Relaxed crystal structures

Ag2CuPSe4 (I-4), relaxed in r2SCAN:
{"group": "I-4", "cell": {"a": 5.94, "c": 10.575}, "sites": [["Ag", "2a", 0, 0, 0], ["Ag", "2c", 0, 0.5, 0.25], ["Cu", "2b", 0, 0, 0.5], ["P", "2d", 0, 0.5, 0.75], ["Se", "8g", 0.202, 0.2648, 0.6273]]}

Ag16Cu8RuP7Se32 (P1), relaxed in r2SCAN:
{"group": "P1", "cell": {"a": 12.028, "b": 11.711, "c": 13.294, "alpha": 115.66, "beta": 116.71, "gamma": 89.41}, "sites": [["Ag", "1a", 0, 0, 0], ["Ag", "1a", 0.1114, 0.4313, 0.235], ["Ag", "1a", -0.0131, -0.0083, 0.4901], ["Ag", "1a", 0.1107, 0.4244, 0.7386], ["Ag", "1a", -0.0053, 0.4967, 0.0007], ["Ag", "1a", 0.1103, 0.9289, 0.2414], ["Ag", "1a", -0.0084, 0.4929, 0.4875], ["Ag", "1a", 0.1128, 0.9267, 0.7478], ["Ag", "1a", 0.498, -0.0198, -0.0028], ["Ag", "1a", 0.594, 0.4116, 0.226], ["Ag", "1a", 0.4914, -0.0137, 0.5032], ["Ag", "1a", 0.5946, 0.4071, 0.7138], ["Ag", "1a", 0.5025, 0.4816, 0.0084], ["Ag", "1a", 0.5905, 0.9046, 0.2107], ["Ag", "1a", 0.5006, 0.4794, 0.5012], ["Ag", "1a", 0.5985, 0.9117, 0.7181], ["Cu", "1a", 0.2003, 0.2272, -0.0365], ["Cu", "1a", 0.2024, 0.227, 0.4709], ["Cu", "1a", 0.2146, 0.7287, -0.0305], ["Cu", "1a", 0.2023, 0.7214, 0.4638], ["Cu", "1a", 0.7106, 0.2388, -0.0288], ["Cu", "1a", 0.7202, 0.25, 0.4792], ["Cu", "1a", 0.7139, 0.7393, -0.0288], ["Cu", "1a", 0.7139, 0.7463, 0.4761], ["Ru", "1a", 0.3481, 0.1376, 0.2338], ["P", "1a", 0.3511, 0.1364, 0.7355], ["P", "1a", 0.3525, 0.6406, 0.2357], ["P", "1a", 0.3495, 0.6339, 0.7313], ["P", "1a", 0.8481, 0.1304, 0.23], ["P", "1a", 0.8496, 0.1335, 0.7321], ["P", "1a", 0.8489, 0.6331, 0.2318], ["P", "1a", 0.8514, 0.6343, 0.7334], ["Se", "1a", 0.1772, 0.2095, 0.1219], ["Se", "1a", 0.0276, 0.2832, 0.337], ["Se", "1a", 0.3631, 0.4468, 0.0978], ["Se", "1a", 0.3235, 0.1038, 0.3847], ["Se", "1a", 0.1787, 0.1951, 0.6238], ["Se", "1a", 0.0258, 0.2903, 0.838], ["Se", "1a", 0.3617, 0.4425, 0.5923], ["Se", "1a", 0.3267, 0.1061, 0.8828], ["Se", "1a", 0.1827, 0.7006, 0.1217], ["Se", "1a", 0.028, 0.7864, 0.3385], ["Se", "1a", 0.3627, 0.9414, 0.0901], ["Se", "1a", 0.33, 0.6061, 0.382], ["Se", "1a", 0.1801, 0.6979, 0.6222], ["Se", "1a", 0.0316, 0.788, 0.8445], ["Se", "1a", 0.3641, 0.9429, 0.6009], ["Se", "1a", 0.3272, 0.5967, 0.8758], ["Se", "1a", 0.6797, 0.1883, 0.1127], ["Se", "1a", 0.5382, 0.2904, 0.337], ["Se", "1a", 0.8757, 0.4443, 0.104], ["Se", "1a", 0.8046, 0.0912, 0.3627], ["Se", "1a", 0.6806, 0.187, 0.6106], ["Se", "1a", 0.5301, 0.2883, 0.8346], ["Se", "1a", 0.8818, 0.4493, 0.6038], ["Se", "1a", 0.8118, 0.0945, 0.8676], ["Se", "1a", 0.6805, 0.6881, 0.1114], ["Se", "1a", 0.5315, 0.7935, 0.3381], ["Se", "1a", 0.8763, 0.9439, 0.1003], ["Se", "1a", 0.8076, 0.5948, 0.3658], ["Se", "1a", 0.6815, 0.6892, 0.6137], ["Se", "1a", 0.5303, 0.7836, 0.8316], ["Se", "1a", 0.8804, 0.9461, 0.6066], ["Se", "1a", 0.8101, 0.5904, 0.8645]]}

Ag16Cu8MoP7Se32 (P1), relaxed in r2SCAN:
{"group": "P1", "cell": {"a": 12.069, "b": 11.724, "c": 13.28, "alpha": 115.67, "beta": 116.9, "gamma": 89.34}, "sites": [["Ag", "1a", 0, 0, 0], ["Ag", "1a", 0.0974, 0.4419, 0.2282], ["Ag", "1a", -0.0195, -0.0113, 0.4865], ["Ag", "1a", 0.0958, 0.425, 0.7253], ["Ag", "1a", -0.0155, 0.494, -0.0066], ["Ag", "1a", 0.0933, 0.9226, 0.2204], ["Ag", "1a", -0.0168, 0.4882, 0.4828], ["Ag", "1a", 0.0983, 0.9243, 0.7306], ["Ag", "1a", 0.4891, -0.0183, -0.0131], ["Ag", "1a", 0.5889, 0.4224, 0.2209], ["Ag", "1a", 0.4798, -0.013, 0.4959], ["Ag", "1a", 0.588, 0.4117, 0.7095], ["Ag", "1a", 0.4936, 0.4829, -0.0016], ["Ag", "1a", 0.5829, 0.9122, 0.2074], ["Ag", "1a", 0.4892, 0.4803, 0.4909], ["Ag", "1a", 0.5922, 0.9178, 0.7138], ["Cu", "1a", 0.1928, 0.2331, -0.0438], ["Cu", "1a", 0.1923, 0.2349, 0.4682], ["Cu", "1a", 0.2013, 0.723, -0.0456], ["Cu", "1a", 0.1911, 0.7218, 0.4537], ["Cu", "1a", 0.698, 0.2316, -0.0404], ["Cu", "1a", 0.7082, 0.2444, 0.4692], ["Cu", "1a", 0.701, 0.7364, -0.0388], ["Cu", "1a", 0.6997, 0.7416, 0.4639], ["Mo", "1a", 0.3377, 0.1391, 0.225], ["P", "1a", 0.3401, 0.1349, 0.7276], ["P", "1a", 0.3419, 0.6414, 0.2257], ["P", "1a", 0.3387, 0.6316, 0.7213], ["P", "1a", 0.8376, 0.1317, 0.2218], ["P", "1a", 0.8392, 0.1351, 0.7243], ["P", "1a", 0.8387, 0.6356, 0.2235], ["P", "1a", 0.8408, 0.636, 0.7249], ["Se", "1a", 0.1653, 0.2181, 0.1161], ["Se", "1a", 0.0169, 0.2828, 0.3263], ["Se", "1a", 0.3552, 0.4484, 0.0894], ["Se", "1a", 0.3063, 0.1006, 0.3739], ["Se", "1a", 0.1683, 0.1939, 0.6164], ["Se", "1a", 0.0145, 0.2909, 0.8273], ["Se", "1a", 0.354, 0.4411, 0.5834], ["Se", "1a", 0.3132, 0.1036, 0.8733], ["Se", "1a", 0.1711, 0.6978, 0.1087], ["Se", "1a", 0.0179, 0.7876, 0.3277], ["Se", "1a", 0.3519, 0.9383, 0.0785], ["Se", "1a", 0.3199, 0.6079, 0.3728], ["Se", "1a", 0.1689, 0.6942, 0.6105], ["Se", "1a", 0.0213, 0.7884, 0.8336], ["Se", "1a", 0.3555, 0.9416, 0.5956], ["Se", "1a", 0.3149, 0.5912, 0.8629], ["Se", "1a", 0.6691, 0.1916, 0.1071], ["Se", "1a", 0.5309, 0.2938, 0.3268], ["Se", "1a", 0.8602, 0.4448, 0.093], ["Se", "1a", 0.7991, 0.0926, 0.3575], ["Se", "1a", 0.6681, 0.1885, 0.6039], ["Se", "1a", 0.5189, 0.2858, 0.8259], ["Se", "1a", 0.8665, 0.4491, 0.5936], ["Se", "1a", 0.8074, 0.0961, 0.863], ["Se", "1a", 0.6696, 0.6917, 0.1052], ["Se", "1a", 0.52, 0.7948, 0.3293], ["Se", "1a", 0.8603, 0.9446, 0.087], ["Se", "1a", 0.8043, 0.5998, 0.3625], ["Se", "1a", 0.67, 0.6913, 0.6064], ["Se", "1a", 0.5182, 0.7814, 0.8215], ["Se", "1a", 0.8648, 0.946, 0.5956], ["Se", "1a", 0.8034, 0.5939, 0.8592]]}

Ag2CuPSe4 (P1), no spin, relaxed in r2SCAN:
{"group": "P1", "cell": {"a": 5.85, "b": 6.054, "c": 6.611, "alpha": 117.06, "beta": 115.87, "gamma": 89.34}, "sites": [["Ag", "1a", 0, 0, 0], ["Ag", "1a", 0.8798, 0.2078, 0.4533], ["Cu", "1a", 0.3982, 0.7944, 0.5293], ["P", "1a", 0.5811, 0.5054, 0.9955], ["Se", "1a", 0.2784, 0.1466, 0.7901], ["Se", "1a", 0.4628, 0.8458, 0.2229], ["Se", "1a", 0.6539, 0.5602, 0.7092], ["Se", "1a", 0.9661, 0.4722, 0.2658]]}

Ag16Cu8ReP7Se32 (P1), relaxed in r2SCAN:
{"group": "P1", "cell": {"a": 12.071, "b": 11.719, "c": 13.289, "alpha": 115.67, "beta": 116.96, "gamma": 89.25}, "sites": [["Ag", "1a", 0, 0, 0], ["Ag", "1a", 0.1021, 0.4372, 0.2263], ["Ag", "1a", -0.0097, -0.0068, 0.4934], ["Ag", "1a", 0.1034, 0.4321, 0.7247], ["Ag", "1a", -0.009, 0.4958, -0.0037], ["Ag", "1a", 0.1003, 0.9224, 0.2216], ["Ag", "1a", -0.0079, 0.4951, 0.4907], ["Ag", "1a", 0.1027, 0.931, 0.7285], ["Ag", "1a", 0.4936, -0.01, -0.008], ["Ag", "1a", 0.5974, 0.4263, 0.2258], ["Ag", "1a", 0.4865, -0.0059, 0.4966], ["Ag", "1a", 0.5989, 0.423, 0.7157], ["Ag", "1a", 0.4982, 0.4886, 0.0002], ["Ag", "1a", 0.5983, 0.9184, 0.2134], ["Ag", "1a", 0.4953, 0.4915, 0.4943], ["Ag", "1a", 0.5991, 0.9262, 0.7187], ["Cu", "1a", 0.1997, 0.2423, -0.0414], ["Cu", "1a", 0.2021, 0.2459, 0.4739], ["Cu", "1a", 0.208, 0.7332, -0.0407], ["Cu", "1a", 0.2006, 0.7325, 0.4603], ["Cu", "1a", 0.703, 0.2373, -0.0375], ["Cu", "1a", 0.7134, 0.2472, 0.4707], ["Cu", "1a", 0.7067, 0.742, -0.0359], ["Cu", "1a", 0.7043, 0.7441, 0.4647], ["Re", "1a", 0.3439, 0.1435, 0.2283], ["P", "1a", 0.3467, 0.1415, 0.7301], ["P", "1a", 0.3473, 0.645, 0.228], ["P", "1a", 0.3473, 0.6404, 0.7265], ["P", "1a", 0.8462, 0.1404, 0.2272], ["P", "1a", 0.8446, 0.1416, 0.7269], ["P", "1a", 0.8459, 0.641, 0.2271], ["P", "1a", 0.8488, 0.6436, 0.729], ["Se", "1a", 0.171, 0.2132, 0.1117], ["Se", "1a", 0.0251, 0.2921, 0.3306], ["Se", "1a", 0.3639, 0.4528, 0.0939], ["Se", "1a", 0.3103, 0.1076, 0.375], ["Se", "1a", 0.1748, 0.2002, 0.6181], ["Se", "1a", 0.02, 0.2962, 0.8273], ["Se", "1a", 0.3642, 0.45, 0.5902], ["Se", "1a", 0.3183, 0.1094, 0.8742], ["Se", "1a", 0.1762, 0.7001, 0.1091], ["Se", "1a", 0.0247, 0.7932, 0.3309], ["Se", "1a", 0.3645, 0.9455, 0.0889], ["Se", "1a", 0.3209, 0.6096, 0.3718], ["Se", "1a", 0.1767, 0.7012, 0.6141], ["Se", "1a", 0.0287, 0.7954, 0.8345], ["Se", "1a", 0.363, 0.949, 0.5972], ["Se", "1a", 0.322, 0.601, 0.8677], ["Se", "1a", 0.6757, 0.1985, 0.1114], ["Se", "1a", 0.535, 0.298, 0.3328], ["Se", "1a", 0.8659, 0.4498, 0.0955], ["Se", "1a", 0.8117, 0.1019, 0.365], ["Se", "1a", 0.6739, 0.1968, 0.6079], ["Se", "1a", 0.525, 0.2923, 0.8286], ["Se", "1a", 0.8713, 0.4547, 0.5968], ["Se", "1a", 0.8143, 0.1038, 0.867], ["Se", "1a", 0.6759, 0.6963, 0.1078], ["Se", "1a", 0.5248, 0.7987, 0.3313], ["Se", "1a", 0.8674, 0.9514, 0.0934], ["Se", "1a", 0.8124, 0.6056, 0.3667], ["Se", "1a", 0.6777, 0.6998, 0.6115], ["Se", "1a", 0.526, 0.7913, 0.8271], ["Se", "1a", 0.8676, 0.9515, 0.5965], ["Se", "1a", 0.8142, 0.6041, 0.866]]}

Ag16Cu8TcP7Se32 (P1), relaxed in r2SCAN:
{"group": "P1", "cell": {"a": 12.067, "b": 11.719, "c": 13.284, "alpha": 115.7, "beta": 116.96, "gamma": 89.24}, "sites": [["Ag", "1a", 0, 0, 0], ["Ag", "1a", 0.1021, 0.436, 0.2259], ["Ag", "1a", -0.0112, -0.0079, 0.4921], ["Ag", "1a", 0.103, 0.4306, 0.7249], ["Ag", "1a", -0.01, 0.495, -0.0045], ["Ag", "1a", 0.101, 0.9234, 0.2223], ["Ag", "1a", -0.0095, 0.4939, 0.4895], ["Ag", "1a", 0.1028, 0.9296, 0.7289], ["Ag", "1a", 0.4918, -0.012, -0.0083], ["Ag", "1a", 0.5959, 0.4239, 0.225], ["Ag", "1a", 0.4851, -0.0073, 0.4964], ["Ag", "1a", 0.5966, 0.4202, 0.7139], ["Ag", "1a", 0.4978, 0.4873, 0.0003], ["Ag", "1a", 0.5955, 0.9166, 0.2121], ["Ag", "1a", 0.4942, 0.4876, 0.4925], ["Ag", "1a", 0.5981, 0.9236, 0.7173], ["Cu", "1a", 0.1985, 0.2409, -0.0406], ["Cu", "1a", 0.2008, 0.2417, 0.4717], ["Cu", "1a", 0.2078, 0.7321, -0.0407], ["Cu", "1a", 0.1992, 0.7303, 0.4592], ["Cu", "1a", 0.7026, 0.2365, -0.0377], ["Cu", "1a", 0.712, 0.2467, 0.4698], ["Cu", "1a", 0.7061, 0.7412, -0.036], ["Cu", "1a", 0.7039, 0.7436, 0.465], ["Tc", "1a", 0.3432, 0.1423, 0.228], ["P", "1a", 0.3459, 0.1403, 0.7298], ["P", "1a", 0.3466, 0.6441, 0.2278], ["P", "1a", 0.3464, 0.6391, 0.7257], ["P", "1a", 0.845, 0.1382, 0.2263], ["P", "1a", 0.844, 0.1399, 0.7263], ["P", "1a", 0.8451, 0.6394, 0.2266], ["P", "1a", 0.8476, 0.6417, 0.7285], ["Se", "1a", 0.1705, 0.2129, 0.1124], ["Se", "1a", 0.0239, 0.2902, 0.3302], ["Se", "1a", 0.3627, 0.4518, 0.0932], ["Se", "1a", 0.3111, 0.1066, 0.3757], ["Se", "1a", 0.1739, 0.1989, 0.6175], ["Se", "1a", 0.0194, 0.2947, 0.8271], ["Se", "1a", 0.3622, 0.4483, 0.5887], ["Se", "1a", 0.3179, 0.109, 0.8746], ["Se", "1a", 0.1754, 0.6993, 0.1092], ["Se", "1a", 0.0237, 0.7917, 0.3302], ["Se", "1a", 0.3624, 0.9436, 0.0877], ["Se", "1a", 0.321, 0.6088, 0.3721], ["Se", "1a", 0.1755, 0.6998, 0.6136], ["Se", "1a", 0.0273, 0.7937, 0.8343], ["Se", "1a", 0.3619, 0.9475, 0.5971], ["Se", "1a", 0.3214, 0.5997, 0.8673], ["Se", "1a", 0.6747, 0.196, 0.11], ["Se", "1a", 0.5344, 0.2961, 0.331], ["Se", "1a", 0.8657, 0.4483, 0.0954], ["Se", "1a", 0.8096, 0.0998, 0.3636], ["Se", "1a", 0.6733, 0.1946, 0.6068], ["Se", "1a", 0.5243, 0.291, 0.8281], ["Se", "1a", 0.871, 0.453, 0.5967], ["Se", "1a", 0.8131, 0.102, 0.866], ["Se", "1a", 0.6753, 0.695, 0.1074], ["Se", "1a", 0.5243, 0.7977, 0.3313], ["Se", "1a", 0.8672, 0.9496, 0.0929], ["Se", "1a", 0.8107, 0.6038, 0.3657], ["Se", "1a", 0.6763, 0.6972, 0.6103], ["Se", "1a", 0.5251, 0.7901, 0.8267], ["Se", "1a", 0.8678, 0.9499, 0.5965], ["Se", "1a", 0.8121, 0.6016, 0.8647]]}

Ag16Cu8PtP7Se32 (P1), relaxed in r2SCAN:
{"group": "P1", "cell": {"a": 12.083, "b": 11.776, "c": 13.308, "alpha": 116.36, "beta": 117.52, "gamma": 88.43}, "sites": [["Ag", "1a", 0, 0, 0], ["Ag", "1a", 0.1323, 0.4208, 0.2374], ["Ag", "1a", 0.0018, -0.0109, 0.5101], ["Ag", "1a", 0.1423, 0.4254, 0.7516], ["Ag", "1a", 0.0035, 0.4889, 0.0064], ["Ag", "1a", 0.1153, 0.9044, 0.2424], ["Ag", "1a", 0.0008, 0.4894, 0.5026], ["Ag", "1a", 0.1285, 0.9226, 0.747], ["Ag", "1a", 0.5017, -0.0241, 0.0052], ["Ag", "1a", 0.6194, 0.4155, 0.2247], ["Ag", "1a", 0.4959, -0.0115, 0.5059], ["Ag", "1a", 0.6148, 0.4038, 0.7207], ["Ag", "1a", 0.5082, 0.4852, 0.0134], ["Ag", "1a", 0.6113, 0.9026, 0.2184], ["Ag", "1a", 0.4908, 0.4476, 0.487], ["Ag", "1a", 0.6184, 0.8958, 0.7129], ["Cu", "1a", 0.2131, 0.2286, -0.0192], ["Cu", "1a", 0.2148, 0.2276, 0.4829], ["Cu", "1a", 0.2276, 0.7442, -0.0139], ["Cu", "1a", 0.2226, 0.7288, 0.4801], ["Cu", "1a", 0.7232, 0.2482, -0.0128], ["Cu", "1a", 0.7352, 0.2499, 0.4852], ["Cu", "1a", 0.7271, 0.7433, -0.0169], ["Cu", "1a", 0.7196, 0.7428, 0.4869], ["Pt", "1a", 0.3874, 0.16, 0.2734], ["P", "1a", 0.3659, 0.1362, 0.7481], ["P", "1a", 0.3663, 0.6373, 0.2446], ["P", "1a", 0.367, 0.6371, 0.7435], ["P", "1a", 0.863, 0.1293, 0.2405], ["P", "1a", 0.8602, 0.1314, 0.7403], ["P", "1a", 0.8667, 0.634, 0.2448], ["P", "1a", 0.8659, 0.6311, 0.7442], ["Se", "1a", 0.192, 0.1968, 0.1311], ["Se", "1a", 0.0383, 0.2836, 0.3461], ["Se", "1a", 0.3785, 0.4431, 0.1072], ["Se", "1a", 0.3172, 0.0901, 0.3837], ["Se", "1a", 0.1898, 0.1921, 0.6332], ["Se", "1a", 0.0372, 0.2834, 0.8444], ["Se", "1a", 0.3778, 0.4383, 0.6081], ["Se", "1a", 0.3391, 0.1079, 0.8944], ["Se", "1a", 0.1924, 0.6898, 0.1229], ["Se", "1a", 0.0433, 0.7878, 0.3517], ["Se", "1a", 0.3837, 0.9487, 0.1143], ["Se", "1a", 0.3441, 0.6062, 0.3918], ["Se", "1a", 0.1922, 0.692, 0.6271], ["Se", "1a", 0.0394, 0.7893, 0.8499], ["Se", "1a", 0.3831, 0.9433, 0.6148], ["Se", "1a", 0.3457, 0.6142, 0.8952], ["Se", "1a", 0.6899, 0.1797, 0.1158], ["Se", "1a", 0.5727, 0.3037, 0.3413], ["Se", "1a", 0.895, 0.4432, 0.119], ["Se", "1a", 0.8243, 0.0895, 0.3739], ["Se", "1a", 0.6911, 0.1827, 0.6114], ["Se", "1a", 0.5403, 0.2891, 0.8433], ["Se", "1a", 0.906, 0.4449, 0.6256], ["Se", "1a", 0.8165, 0.0971, 0.8734], ["Se", "1a", 0.6952, 0.6846, 0.119], ["Se", "1a", 0.5412, 0.7908, 0.3451], ["Se", "1a", 0.8901, 0.9429, 0.108], ["Se", "1a", 0.8274, 0.602, 0.3814], ["Se", "1a", 0.6864, 0.6682, 0.6117], ["Se", "1a", 0.5438, 0.7861, 0.8396], ["Se", "1a", 0.8888, 0.94, 0.6162], ["Se", "1a", 0.825, 0.593, 0.8772]]}

Ag16Cu8PdP7Se32 (P1), relaxed in r2SCAN:
{"group": "P1", "cell": {"a": 12.077, "b": 11.765, "c": 13.314, "alpha": 116.29, "beta": 117.35, "gamma": 88.6}, "sites": [["Ag", "1a", 0, 0, 0], ["Ag", "1a", 0.1323, 0.4204, 0.242], ["Ag", "1a", 0.0008, -0.0107, 0.5083], ["Ag", "1a", 0.141, 0.4259, 0.7578], ["Ag", "1a", 0.0029, 0.4896, 0.0064], ["Ag", "1a", 0.1169, 0.9051, 0.2492], ["Ag", "1a", -0.0002, 0.49, 0.5014], ["Ag", "1a", 0.1301, 0.9218, 0.7544], ["Ag", "1a", 0.502, -0.026, 0.007], ["Ag", "1a", 0.6162, 0.4088, 0.2269], ["Ag", "1a", 0.4971, -0.0141, 0.51], ["Ag", "1a", 0.6113, 0.3973, 0.7187], ["Ag", "1a", 0.5122, 0.4827, 0.0185], ["Ag", "1a", 0.6082, 0.899, 0.2185], ["Ag", "1a", 0.498, 0.4511, 0.4935], ["Ag", "1a", 0.6146, 0.8934, 0.7145], ["Cu", "1a", 0.2117, 0.2251, -0.018], ["Cu", "1a", 0.2136, 0.2239, 0.4844], ["Cu", "1a", 0.2293, 0.7375, -0.0146], ["Cu", "1a", 0.2214, 0.7223, 0.4793], ["Cu", "1a", 0.7244, 0.2461, -0.0125], ["Cu", "1a", 0.7361, 0.2501, 0.4866], ["Cu", "1a", 0.7286, 0.7421, -0.0157], ["Cu", "1a", 0.7224, 0.7437, 0.489], ["Pd", "1a", 0.3818, 0.1522, 0.2713], ["P", "1a", 0.3654, 0.1351, 0.75], ["P", "1a", 0.3664, 0.636, 0.246], ["P", "1a", 0.3673, 0.6347, 0.7439], ["P", "1a", 0.8629, 0.126, 0.2407], ["P", "1a", 0.8605, 0.1286, 0.7407], ["P", "1a", 0.8659, 0.6306, 0.2448], ["P", "1a", 0.8659, 0.6286, 0.745], ["Se", "1a", 0.1903, 0.1968, 0.1331], ["Se", "1a", 0.0385, 0.2814, 0.3491], ["Se", "1a", 0.3773, 0.4418, 0.1079], ["Se", "1a", 0.3191, 0.0886, 0.3902], ["Se", "1a", 0.19, 0.1929, 0.6375], ["Se", "1a", 0.0375, 0.2821, 0.8469], ["Se", "1a", 0.3764, 0.4368, 0.6064], ["Se", "1a", 0.3401, 0.1076, 0.8975], ["Se", "1a", 0.1934, 0.6899, 0.1261], ["Se", "1a", 0.0434, 0.7848, 0.3543], ["Se", "1a", 0.3817, 0.9433, 0.1119], ["Se", "1a", 0.3455, 0.6038, 0.3936], ["Se", "1a", 0.193, 0.6917, 0.6304], ["Se", "1a", 0.0405, 0.7866, 0.8538], ["Se", "1a", 0.3803, 0.9413, 0.6156], ["Se", "1a", 0.3478, 0.6093, 0.8957], ["Se", "1a", 0.6911, 0.1764, 0.1156], ["Se", "1a", 0.5695, 0.2976, 0.3419], ["Se", "1a", 0.8958, 0.441, 0.1195], ["Se", "1a", 0.8216, 0.086, 0.3727], ["Se", "1a", 0.6924, 0.1792, 0.6113], ["Se", "1a", 0.5409, 0.2875, 0.845], ["Se", "1a", 0.9066, 0.4435, 0.6256], ["Se", "1a", 0.8146, 0.093, 0.872], ["Se", "1a", 0.6962, 0.6828, 0.12], ["Se", "1a", 0.5422, 0.7899, 0.3476], ["Se", "1a", 0.8926, 0.9405, 0.1098], ["Se", "1a", 0.8235, 0.597, 0.379], ["Se", "1a", 0.6892, 0.669, 0.6141], ["Se", "1a", 0.5447, 0.7843, 0.8413], ["Se", "1a", 0.8923, 0.9388, 0.6183], ["Se", "1a", 0.8217, 0.5881, 0.875]]}

Ag16Cu8AuP7Se32 (P1), relaxed in r2SCAN:
{"group": "P1", "cell": {"a": 12.088, "b": 11.796, "c": 13.314, "alpha": 116.48, "beta": 117.66, "gamma": 88.07}, "sites": [["Ag", "1a", 0, 0, 0], ["Ag", "1a", 0.1299, 0.424, 0.2254], ["Ag", "1a", -0.0056, -0.0135, 0.4936], ["Ag", "1a", 0.1463, 0.4261, 0.7461], ["Ag", "1a", -0.0012, 0.4892, -0.0047], ["Ag", "1a", 0.1153, 0.9137, 0.2271], ["Ag", "1a", -0.0115, 0.4889, 0.4873], ["Ag", "1a", 0.128, 0.9196, 0.7361], ["Ag", "1a", 0.4913, -0.028, -0.0097], ["Ag", "1a", 0.6194, 0.4119, 0.2057], ["Ag", "1a", 0.4937, -0.0135, 0.4997], ["Ag", "1a", 0.6092, 0.4022, 0.7084], ["Ag", "1a", 0.4977, 0.4818, -0.002], ["Ag", "1a", 0.6077, 0.897, 0.2024], ["Ag", "1a", 0.4914, 0.4509, 0.481], ["Ag", "1a", 0.6142, 0.8976, 0.7011], ["Cu", "1a", 0.2054, 0.228, -0.0266], ["Cu", "1a", 0.2054, 0.2219, 0.4679], ["Cu", "1a", 0.2256, 0.7464, -0.0224], ["Cu", "1a", 0.2133, 0.7271, 0.4642], ["Cu", "1a", 0.7188, 0.2469, -0.0251], ["Cu", "1a", 0.7367, 0.2547, 0.482], ["Cu", "1a", 0.7166, 0.7405, -0.032], ["Cu", "1a", 0.7171, 0.7494, 0.4814], ["Au", "1a", 0.4, 0.1749, 0.2786], ["P", "1a", 0.3596, 0.1359, 0.7373], ["P", "1a", 0.363, 0.6375, 0.2344], ["P", "1a", 0.3611, 0.6377, 0.7292], ["P", "1a", 0.8555, 0.1271, 0.2287], ["P", "1a", 0.858, 0.1303, 0.7316], ["P", "1a", 0.8619, 0.6333, 0.2319], ["P", "1a", 0.8642, 0.6316, 0.7363], ["Se", "1a", 0.1838, 0.1978, 0.1225], ["Se", "1a", 0.0294, 0.2814, 0.3348], ["Se", "1a", 0.3752, 0.4426, 0.0987], ["Se", "1a", 0.3191, 0.0929, 0.3809], ["Se", "1a", 0.1826, 0.1914, 0.6216], ["Se", "1a", 0.0332, 0.2825, 0.8338], ["Se", "1a", 0.3711, 0.4379, 0.5952], ["Se", "1a", 0.3333, 0.1104, 0.8852], ["Se", "1a", 0.188, 0.6889, 0.1122], ["Se", "1a", 0.0361, 0.7866, 0.3335], ["Se", "1a", 0.3827, 0.947, 0.1057], ["Se", "1a", 0.3413, 0.6081, 0.3828], ["Se", "1a", 0.1835, 0.6893, 0.6113], ["Se", "1a", 0.035, 0.7907, 0.8417], ["Se", "1a", 0.3757, 0.942, 0.6039], ["Se", "1a", 0.3432, 0.6182, 0.8849], ["Se", "1a", 0.6823, 0.1739, 0.0993], ["Se", "1a", 0.5853, 0.3199, 0.3413], ["Se", "1a", 0.8908, 0.4413, 0.1076], ["Se", "1a", 0.8151, 0.0883, 0.3619], ["Se", "1a", 0.6885, 0.1811, 0.6022], ["Se", "1a", 0.5341, 0.287, 0.8305], ["Se", "1a", 0.9093, 0.4465, 0.622], ["Se", "1a", 0.8144, 0.0951, 0.864], ["Se", "1a", 0.6871, 0.6788, 0.1027], ["Se", "1a", 0.537, 0.7912, 0.3348], ["Se", "1a", 0.882, 0.9386, 0.0978], ["Se", "1a", 0.8212, 0.605, 0.3688], ["Se", "1a", 0.6852, 0.6694, 0.6027], ["Se", "1a", 0.5368, 0.7861, 0.8241], ["Se", "1a", 0.8887, 0.9403, 0.6071], ["Se", "1a", 0.8194, 0.5925, 0.8665]]}
